Relaxed structures from a DFT study of these cases:
- bulk wurtzite GaN; stress-free
- bulk fcc Ni; stress-free
- a shorted capacitor of wurtzite GaN (0001) between Ni(111) electrodes; 8 cation planes thick, fcc Ni strained to fit the film, abrupt single-domain model

They can include metastable forms, forms that only their symmetry keeps from distorting, and reference structures, such as a clean host or a free molecule. Many lattices were held, and may come from another functional. Learned potentials proposed many of the starting structures, and made any amorphous part.

A periodic stack of film and electrode (32 Ga, 32 N and 35 Ni atoms, net moment 24.2 μB), relaxed in r2SCAN+rVV10 with its third lattice vector free:
99
Lattice="6.3625 0 0 -3.1813 5.5101 0 2.9897 -0.1513 31.02" pbc="T T T"
Ga 1.567 2.727 0.04
Ga 4.744 2.734 0.04
Ga -0.021 5.489 0.041
Ga 3.158 5.486 0.005
N 1.576 2.722 1.988
N 4.738 2.729 1.988
N -0.019 5.497 1.989
N 3.159 5.486 1.962
Ga 1.567 0.891 2.63
Ga 4.753 0.895 2.629
Ga -0.022 3.649 2.61
Ga 3.156 3.651 2.629
N 1.563 0.893 4.574
N 4.75 0.895 4.574
N -0.026 3.651 4.563
N 3.155 3.653 4.574
Ga 3.157 -0.024 5.215
Ga 6.337 -0.023 5.226
Ga 1.563 2.733 5.215
Ga 4.747 2.734 5.215
N 3.16 -0.026 7.163
N 6.341 -0.025 7.17
N 1.569 2.73 7.163
N 4.75 2.73 7.163
Ga 1.57 0.893 7.812
Ga 4.749 0.893 7.812
Ga -0.022 3.647 7.812
Ga 3.16 3.647 7.813
N 1.577 0.891 9.759
N 4.757 0.891 9.759
N -0.014 3.645 9.759
N 3.167 3.645 9.759
Ga 3.168 -0.028 10.406
Ga 6.349 -0.028 10.405
Ga 1.577 2.727 10.406
Ga 4.758 2.727 10.406
N 3.171 -0.034 12.351
N 6.353 -0.033 12.351
N 1.58 2.722 12.351
N 4.761 2.721 12.351
Ga 1.582 0.885 12.997
Ga 4.762 0.883 12.998
Ga -0.011 3.639 12.996
Ga 3.171 3.639 12.998
N 1.581 0.882 14.943
N 4.762 0.878 14.943
N -0.012 3.635 14.941
N 3.171 3.634 14.943
Ga 3.17 -0.04 15.585
Ga 6.354 -0.039 15.588
Ga 1.577 2.718 15.588
Ga 4.762 2.715 15.587
N 3.168 -0.045 17.533
N 6.362 -0.042 17.531
N 1.569 2.721 17.533
N 4.757 2.704 17.531
Ga 3.15 1.79 18.215
Ga 6.346 1.789 18.248
Ga 4.77 4.534 18.237
Ga 1.588 4.567 18.231
Ni 5.248 0.605 20.438
Ni 5.703 2.966 20.446
Ni -0.205 5.33 20.4
Ni 1.165 1.388 20.463
Ni 3.432 2.185 20.538
Ni 1.622 3.745 20.506
Ni 3.874 4.529 20.5
Ni 6.611 0.354 22.498
Ni 2.52 1.13 22.489
Ni 4.807 1.922 22.501
Ni 0.704 2.707 22.495
Ni 2.978 3.502 22.527
Ni 5.257 4.288 22.469
Ni 1.159 5.08 22.472
Ni 7.983 0.087 24.514
Ni 3.891 0.876 24.513
Ni 6.165 1.663 24.525
Ni 2.073 2.45 24.517
Ni 4.347 3.239 24.514
Ni 0.255 4.028 24.508
Ni 2.526 4.814 24.518
Ni 5.269 0.607 26.527
Ni 7.53 1.423 26.526
Ni 5.692 2.972 26.523
Ni -0.2 5.339 26.539
Ni 3.429 2.189 26.554
Ni 1.62 3.775 26.554
Ni 3.898 4.547 26.556
Ni 6.682 0.37 28.545
Ni 4.772 1.864 28.543
Ni 7.023 2.772 28.539
Ni 2.457 1.155 28.562
Ni 2.976 3.505 28.61
Ni 5.27 4.228 28.564
Ni 1.199 5.13 28.562
N 4.569 0.735 30.348
N 7.742 0.758 30.348
N 6.135 3.494 30.346
N 2.967 3.499 30.531
